Relaxed point defects in MgZn3O4 (Pmn21)

Each is one defect in a periodic cell, named by the atoms that it adds and removes. Nearby atoms may have rearranged, and its site needn't be the most stable one. Unless it was free, the lattice is the bulk crystal's, which may come from another functional.

Mg in place of one O atom (Mg9O31Zn24, charge +2), loosely relaxed in r2SCAN:
64
Lattice="6.4863 5.6164 -5.1861 6.4863 -5.6164 -5.1861 -6.4863 5.6164 -5.1861" pbc="T T T"
O 6.482 4.849 -13.285
Zn 4.802 3.787 -12.962
Zn 8.164 3.788 -12.964
O 3.074 0.883 -11.113
O 9.902 0.881 -11.115
O 1.634 3.797 -11.013
Mg 6.484 5.026 -10.961
O 3.308 6.622 -11.007
O 6.486 1.125 -10.891
O 4.982 3.73 -10.913
O 7.984 3.728 -10.911
O 1.562 9.395 -10.887
Zn 4.598 1.788 -10.568
Zn 8.374 1.784 -10.576
Zn 1.545 1.932 -10.393
Mg 0 4.709 -10.371
Zn 3.279 4.712 -10.407
Zn 1.648 7.504 -10.342
Mg 0.001 10.377 -10.184
Mg 6.49 2.925 -9.532
O 4.953 1.992 -8.497
O 8.019 1.994 -8.497
O 6.485 4.639 -8.533
O 6.486 -0.892 -8.424
O 3.26 -0.844 -8.367
O 9.709 -0.842 -8.369
O -1.649 1.953 -8.42
O 1.646 1.952 -8.42
O 3.263 4.724 -8.433
O -0.001 4.773 -8.396
O -1.658 7.536 -8.344
O 1.656 7.535 -8.341
Mg 3.324 6.592 -7.906
Zn 4.881 -1.869 -7.82
Zn 8.091 -1.869 -7.819
Mg 3.285 1.041 -7.801
Mg 9.685 1.044 -7.801
Zn -1.635 3.841 -7.799
Zn 1.633 3.841 -7.8
Zn -0.002 6.639 -7.761
Zn 6.487 0.893 -7.697
Zn -0.002 1.278 -7.601
Zn 4.817 3.881 -7.642
Zn 8.155 3.884 -7.639
O 6.486 -4.704 -5.842
O 4.852 -1.819 -5.828
O 3.179 1.001 -5.822
O 6.487 0.969 -5.761
O -1.604 3.84 -5.816
O 1.603 3.838 -5.817
O 4.925 3.778 -5.703
Zn -1.436 1.924 -5.321
Zn 1.441 1.923 -5.322
Zn 4.942 -3.683 -5.208
Zn 3.205 -0.908 -5.221
Zn 4.839 1.886 -5.157
Zn -3.251 4.66 -5.158
Zn 3.251 4.658 -5.159
Mg 0 4.791 -5.199
O -1.568 1.905 -3.334
O 1.567 1.906 -3.336
O 3.222 -0.89 -3.247
Mg 3.162 0.977 -2.718
Zn 0.001 0.923 -2.648
